Relaxed crystal structures

Th2Co7 (R-3m), relaxed in r2SCAN:
{"group": "R-3m", "cell": {"a": 4.915, "c": 38.063}, "sites": [["Th", "6c", 0, 0, 0.354], ["Th", "6c", 0, 0, 0.4504], ["Co", "3a", 0, 0, 0], ["Co", "6c", 0, 0, 0.1121], ["Co", "6c", 0, 0, 0.222], ["Co", "9d", 0.5, 0, 0.5], ["Co", "18h", 0.1657, 0.8343, 0.9406]]}

CoPt (R-3m), relaxed in r2SCAN:
{"group": "R-3m", "cell": {"a": 2.686, "c": 12.856}, "sites": [["Co", "3a", 0, 0, 0], ["Pt", "3b", 0, 0, 0.5]]}

Mn2Co4GeSi (R-3m), relaxed in r2SCAN:
{"group": "R-3m", "cell": {"a": 3.983, "c": 19.527}, "sites": [["Si", "3a", 0, 0, 0], ["Ge", "3b", 0, 0, 0.5], ["Co", "6c", 0, 0, 0.1233], ["Mn", "6c", 0, 0, 0.2506], ["Co", "6c", 0, 0, 0.3735]]}

Mn2Co4SnGe (R-3m), relaxed in r2SCAN:
{"group": "R-3m", "cell": {"a": 4.114, "c": 20.188}, "sites": [["Ge", "3a", 0, 0, 0], ["Sn", "3b", 0, 0, 0.5], ["Co", "6c", 0, 0, 0.1205], ["Mn", "6c", 0, 0, 0.2513], ["Co", "6c", 0, 0, 0.3717]]}

Fe2Co3 (R-3m), relaxed in r2SCAN:
{"group": "R-3m", "cell": {"a": 3.995, "c": 12.273}, "sites": [["Co", "3a", 0, 0, 0], ["Co", "6c", 0, 0, 0.201], ["Fe", "6c", 0, 0, 0.3993]]}

Y2FeCo3 (R-3m), relaxed in r2SCAN:
{"group": "R-3m", "cell": {"a": 5.212, "c": 12.03}, "sites": [["Y", "6c", 0, 0, 0.3729], ["Fe", "3a", 0, 0, 0], ["Co", "9d", 0.5, 0, 0.5]]}

Fe2Co2Ni (R-3m), relaxed in r2SCAN:
{"group": "R-3m", "cell": {"a": 3.99, "c": 12.326}, "sites": [["Ni", "3a", 0, 0, 0], ["Co", "6c", 0, 0, 0.2052], ["Fe", "6c", 0, 0, 0.4011]]}
